Relaxed surfaces of GaPd5Co2S2 (I4/mmm)

Miller indices refer to the conventional cell with roughly a = 3.9 Å, c = 18.9 Å. A slab's termination, or an adsorbate's site, needn't be the most stable one. Unless it was free, the lattice is the bulk crystal's, which may come from another functional.

A (001) slab (4 Co, 2 Ga, 10 Pd and 4 S atoms, net moment 7 μB), relaxed in r2SCAN with the first 8 atoms held:
20
Lattice="3.8835 0 0 0 3.8835 0 0 0 31.395" pbc="T T F"
Ga 0 0 12.939
Pd 1.942 1.942 12.939
Pd 1.942 0 14.889
Pd 0 1.942 14.889
S 1.942 1.942 16.506
Co 1.942 0 17.622
Co 0 1.942 17.622
S 0 0 18.739
S 0 0 7.141
Co 1.942 0 8.224
Co 0 1.942 8.224
S 1.942 1.942 9.416
Pd 1.942 0 10.985
Pd 0 1.942 10.985
Pd 1.942 0 20.335
Pd 0 1.942 20.335
Pd 0 0 22.264
Ga 1.942 1.942 22.376
Pd 1.942 0 24.167
Pd 0 1.942 24.167
